Relaxed surfaces of SiI2 (R-3m)

Miller indices refer to the conventional cell with roughly a = 4.1 Å, c = 20.2 Å. A slab's termination, or an adsorbate's site, needn't be the most stable one. Unless it was free, the lattice is the bulk crystal's, which may come from another functional.

A (0001) slab (4 I and 2 Si atoms), relaxed in r2SCAN+D4:
6
Lattice="4.1667 0 0 -2.0833 3.6084 0 0 0 24.6635" pbc="T T F"
I 0 0 7.14
Si 0 2.406 8.848
I 2.083 1.203 10.555
I 0 2.406 14.108
Si 2.083 1.203 15.816
I 0 0 17.523

A (1 0 -1 10) slab (18 I and 9 Si atoms), relaxed in r2SCAN+D4:
27
Lattice="4.1667 0 0 0 13.9007 0 0 0 30.5" pbc="T T F"
I 0 7.927 6.987
Si 2.083 5.731 8.141
I 2.083 10.974 8.714
I 0 3.964 8.822
Si 0 9.124 9.355
I 2.083 6.976 10.462
I 0 0.217 10.796
Si 2.083 12.135 11.787
I 2.083 3.296 12.552
I 0 10.309 12.562
Si 0 1.42 13.352
I 2.083 13.366 14.276
I 0 6.416 14.351
Si 2.083 4.534 15.25
I 0 2.651 16.149
I 2.083 9.602 16.224
Si 0 7.647 17.148
I 2.083 5.771 17.948
I 0 12.659 17.938
Si 2.083 10.833 18.713
I 0 8.851 19.704
I 2.083 2.091 20.038
Si 0 13.844 21.145
I 0 5.103 21.678
I 2.083 11.994 21.786
Si 2.083 3.336 22.359
I 0 1.141 23.513

A (01-18) slab (16 I and 8 Si atoms), relaxed in r2SCAN+D4:
24
Lattice="4.1667 0 0 0 11.8805 0 0 0 33.272" pbc="T T F"
I 0 3.346 7.001
Si 2.083 3.168 8.883
I 2.083 0.537 8.973
I 0 8.934 11.208
Si 0 0.555 11.406
I 0 3.197 11.363
Si 2.083 8.922 13.171
I 2.083 0.359 13.341
I 2.083 6.205 13.403
I 0 9.139 15.466
I 0 3.158 15.649
Si 0 6.404 15.654
Si 2.083 3.124 17.618
I 2.083 6.37 17.623
I 2.083 0.389 17.806
I 0 3.323 19.869
I 0 9.169 19.931
Si 0 0.606 20.101
I 2.083 6.331 21.909
Si 2.083 8.973 21.866
I 2.083 0.594 22.064
I 0 8.991 24.299
Si 0 6.36 24.389
I 2.083 6.182 26.27

A (10-17) slab (14 I and 7 Si atoms), relaxed in r2SCAN+D4:
21
Lattice="4.1667 0 0 -2.0833 10.9291 0 0 0 29.1813" pbc="T T F"
I 0 10.117 7.101
Si 2.083 7.798 7.83
I 0 5.94 8.238
I 0 1.866 9.336
Si 0 10.852 9.692
I 2.083 8.643 10.351
I 2.083 4.607 11.774
Si 0 2.549 12.38
I 2.083 0.592 12.865
I 0 7.401 14.038
Si 2.083 5.369 14.591
I 0 3.338 15.143
I 2.083 10.146 16.317
Si 0 8.19 16.801
I 2.083 6.132 17.407
I 2.083 2.095 18.83
Si 2.083 10.816 19.489
I 0 8.872 19.845
I 0 4.798 20.944
Si 2.083 2.94 21.351
I 0 0.621 22.08
